Crystal record: Ba6ScPbO2 (Fm-3m)

Ba6ScPbO2 was modelled from Ba3InO (Pm-3m; itself a constructed crystal) by replacing In by Sc, then replacing 50% of the Sc by Pb in an ordered pattern.

The geometry is from r2SCAN (VASP, 520 eV cutoff) under symmetry constraints. Single-point runs followed with the hybrid HSE06 (VASP). Values from PBEsol (Quantum ESPRESSO) follow a separate relaxation.

Computing times, on virtual CPUs of a shared Intel Xeon server
Method | k-points | One run
r2SCAN (VASP) | 5×5×5 | not given
PBEsol (Quantum ESPRESSO) | 5×5×5 | 1.9 min on 6 CPUs
LAK (VASP) | 5×5×5 | not given
HSE06 (VASP) | 6×6×6 | not given
One run is the wall time to compute the 10-atom cell from scratch, at fixed geometry with those k-points, plus any analysis of its bands, orbitals and charges, which differs between methods. HSE06 (VASP) takes its exact exchange from every second k-point along each axis.

HSE06 tends to make a metal's bands too wide and its moments too large, so a GGA is often nearer to measurement. The density of states is a broadened average over interpolated bands, and can be 20% or more from the value at the Fermi level itself. A review of the runs doubts the density of states, as the average over energy may be far from the value at the Fermi level itself, and can even change the other way.

data_Ba6ScPbO2
_symmetry_space_group_name_H-M 'Fm-3m'
_symmetry_Int_Tables_number 225
_cell_length_a 11.051
_cell_length_b 11.051
_cell_length_c 11.051
_cell_angle_alpha 90
_cell_angle_beta 90
_cell_angle_gamma 90
loop_
_atom_site_label
_atom_site_fract_x
_atom_site_fract_y
_atom_site_fract_z
O1 0.25 0.25 0.25
Pb1 0 0 0
Sc1 0 0 0.5
Ba1 0 0.25 0.25

Formation energy (eV/atom): r2SCAN gives −1.181, PBEsol gives −1.073
Volume per atom (Å³): r2SCAN gives 33.74, PBEsol gives 32.20
Bulk modulus (GPa): r2SCAN gives 32, PBEsol gives 34
Density of states within 0.4 eV of E_F (states/eV per atom): r2SCAN gives 1.07, HSE06 gives 0.93, PBEsol gives 1.08

It has no band gap in r2SCAN, and the states at the Fermi level are mainly Sc d and Ba d. It has none in HSE06 either.

At 0 K, N12 in the program VASP finds no imaginary vibration at the zone centre, though local-orbital vdW-DF in the program SIESTA finds a vibration that is very soft or unstable. Its r2SCAN energy of mixing from Ba3ScO and Ba3PbO in the Pm-3m structure is +51 meV/atom.